Relaxed structures: P-3m1 Ti2O(0001) on Im-3m W(111)

9 cells of Ti2O(0001) on 4 of W(111), with [1-210] along [10-1]; the film is strained by +1.0% and +1.0% in the plane and −0.7% along its normal. The learned potential PET-MAD placed the film on the substrate, for up to three pairs of terminations. DFT then relaxed up to 6 Å on each side of the interface, with the rest of the substrate held and the rest of the film rigid, and the same atoms of each slab alone.

The interface (27 O, 54 Ti and 52 W atoms), relaxed in r2SCAN+rVV10:
133
Lattice="8.9346 0 0 -4.4673 7.7376 0 0 0 38.4" pbc="T T F"
W -2.229 3.865 6.586
W 2.238 3.865 6.586
W -4.463 7.734 6.586
W 0.005 7.734 6.586
W 2.24 1.286 7.316
W 6.708 1.286 7.316
W 0.007 5.154 7.316
W 4.474 5.154 7.316
W 0.004 2.573 8.104
W 4.471 2.573 8.104
W -2.229 6.442 8.104
W 2.238 6.442 8.104
W -2.23 3.867 9.074
W 2.238 3.867 9.074
W -4.463 7.735 9.074
W 0.004 7.735 9.074
W 2.237 1.288 9.989
W 6.704 1.288 9.989
W 0.003 5.157 9.989
W 4.47 5.157 9.989
W 0.002 2.579 10.9
W 4.469 2.579 10.9
W -2.232 6.447 10.9
W 2.235 6.447 10.9
W 0 0 11.822
W 4.467 0 11.822
W -2.234 3.869 11.822
W 2.234 3.869 11.822
W 2.24 1.292 12.741
W 6.706 1.287 12.745
W 4.468 5.152 12.741
W 0.005 5.156 12.764
W 0.005 2.583 13.638
W -2.222 6.441 13.639
W 2.233 6.442 13.638
W 4.474 2.575 13.652
W 4.47 0.015 14.549
W 6.689 3.859 14.549
W -4.46 7.733 14.511
W 2.251 3.859 14.551
W 2.249 1.287 15.459
W 6.708 1.286 15.461
W 4.477 5.146 15.459
W 0.014 5.15 15.54
W 0.005 2.533 16.337
W -2.257 6.461 16.341
W 2.277 6.466 16.337
W 4.47 2.577 16.513
W -2.212 3.869 17.158
W 2.224 3.874 17.162
W -4.454 7.729 17.183
W 0.01 7.719 17.158
Ti 1.96 1.131 18.441
Ti 6.993 1.12 18.434
Ti 4.467 5.473 18.441
Ti 0.001 3.328 19.029
Ti -1.587 6.074 19.036
Ti 1.584 6.071 19.028
Ti 4.473 0.804 19.407
Ti 2.933 3.464 19.407
Ti 6.006 3.461 19.407
Ti 8.933 0 20.997
Ti 0.002 5.156 21.23
Ti 2.933 0.003 21.371
Ti 6 0.004 21.36
Ti 1.474 2.534 21.361
Ti 7.462 2.537 21.359
Ti 3.009 5.192 21.361
Ti 5.93 5.194 21.371
Ti 4.467 2.578 21.507
O -0.002 1.675 22.593
O -1.477 4.304 22.628
O 1.475 4.305 22.626
O -3.018 6.899 22.596
O 0 6.863 22.628
O 3.015 6.9 22.592
O 2.955 1.708 22.674
O 5.978 1.706 22.676
O 4.464 4.322 22.674
Ti 4.466 0.847 23.913
Ti 1.473 0.851 23.888
Ti 7.458 0.851 23.891
Ti -0.003 3.443 23.889
Ti 2.965 3.446 23.91
Ti 5.965 3.444 23.913
Ti -1.488 6.016 23.891
Ti 1.482 6.017 23.889
Ti 4.466 6.035 23.889
Ti 1.488 2.578 26.128
Ti 4.467 2.578 26.128
Ti 7.445 2.578 26.128
Ti -0.001 5.157 26.128
Ti 2.978 5.157 26.128
Ti 5.956 5.157 26.128
Ti -1.49 7.737 26.128
Ti 1.489 7.737 26.128
Ti 4.467 7.737 26.128
O -0.001 1.718 27.412
O 2.978 1.718 27.412
O 5.956 1.718 27.412
O -1.49 4.298 27.412
O 1.488 4.298 27.412
O 4.467 4.298 27.412
O -2.979 6.877 27.412
O -0.001 6.877 27.412
O 2.977 6.877 27.412
Ti 1.49 0.859 28.656
Ti 4.468 0.859 28.656
Ti 7.446 0.859 28.656
Ti 0.001 3.438 28.656
Ti 2.979 3.438 28.656
Ti 5.957 3.438 28.656
Ti -1.488 6.017 28.656
Ti 1.49 6.017 28.656
Ti 4.468 6.017 28.656
Ti 2.975 0 31.002
Ti 5.953 0 31.002
Ti 8.931 0 31.002
Ti 1.486 2.579 31.002
Ti 4.464 2.579 31.002
Ti 7.442 2.579 31.002
Ti -0.004 5.158 31.002
Ti 2.975 5.158 31.002
Ti 5.953 5.158 31.002
O -0.004 1.719 31.876
O 2.974 1.719 31.876
O 5.953 1.719 31.876
O -1.493 4.298 31.876
O 1.485 4.298 31.876
O 4.463 4.298 31.876
O -2.982 6.877 31.876
O -0.004 6.877 31.876
O 2.974 6.877 31.876

The strained slab of P-3m1 Ti2O(0001) alone (27 O and 54 Ti atoms), relaxed in r2SCAN+rVV10:
81
Lattice="8.9346 0 0 -4.4673 7.7376 0 0 0 25.92" pbc="T T F"
Ti 1.492 0.848 6.584
Ti 4.47 0.848 6.584
Ti 7.448 0.848 6.584
Ti 0.002 3.427 6.584
Ti 2.981 3.427 6.584
Ti 5.959 3.427 6.584
Ti -1.487 6.007 6.584
Ti 1.491 6.007 6.584
Ti 4.47 6.007 6.584
Ti 1.478 2.575 8.773
Ti 4.457 2.575 8.773
Ti 7.435 2.575 8.773
Ti -0.011 5.154 8.773
Ti 2.967 5.154 8.773
Ti 5.946 5.154 8.773
Ti -1.5 7.733 8.773
Ti 1.478 7.733 8.773
Ti 4.457 7.733 8.773
O -0.012 1.714 10.072
O 2.967 1.714 10.072
O 5.945 1.714 10.072
O -1.501 4.293 10.072
O 1.477 4.293 10.072
O 4.456 4.293 10.072
O -2.99 6.873 10.072
O -0.012 6.873 10.072
O 2.967 6.873 10.072
Ti 1.476 0.855 11.349
Ti 4.455 0.855 11.349
Ti 7.433 0.855 11.349
Ti -0.013 3.434 11.349
Ti 2.966 3.434 11.349
Ti 5.944 3.434 11.349
Ti -1.502 6.014 11.349
Ti 1.476 6.014 11.349
Ti 4.455 6.014 11.349
Ti 1.482 2.57 13.574
Ti 4.46 2.57 13.574
Ti 7.439 2.57 13.574
Ti -0.007 5.149 13.574
Ti 2.971 5.149 13.574
Ti 5.949 5.149 13.574
Ti -1.496 7.728 13.574
Ti 1.482 7.728 13.574
Ti 4.461 7.728 13.574
O -0.007 1.71 14.858
O 2.971 1.71 14.858
O 5.949 1.71 14.858
O -1.496 4.289 14.858
O 1.482 4.289 14.858
O 4.46 4.289 14.858
O -2.985 6.868 14.858
O -0.007 6.868 14.858
O 2.971 6.868 14.858
Ti 1.484 0.85 16.102
Ti 4.462 0.85 16.102
Ti 7.44 0.85 16.102
Ti -0.005 3.429 16.102
Ti 2.973 3.429 16.102
Ti 5.951 3.429 16.102
Ti -1.494 6.009 16.102
Ti 1.484 6.009 16.102
Ti 4.462 6.009 16.102
Ti 1.479 2.57 18.448
Ti 4.457 2.57 18.448
Ti 7.436 2.57 18.448
Ti -0.01 5.15 18.448
Ti 2.968 5.15 18.448
Ti 5.947 5.15 18.448
Ti -1.499 7.729 18.448
Ti 1.479 7.729 18.448
Ti 4.457 7.729 18.448
O -0.01 1.71 19.322
O 2.968 1.71 19.322
O 5.946 1.71 19.322
O -1.499 4.29 19.322
O 1.479 4.29 19.322
O 4.457 4.29 19.322
O -2.988 6.869 19.322
O -0.01 6.869 19.322
O 2.968 6.869 19.322
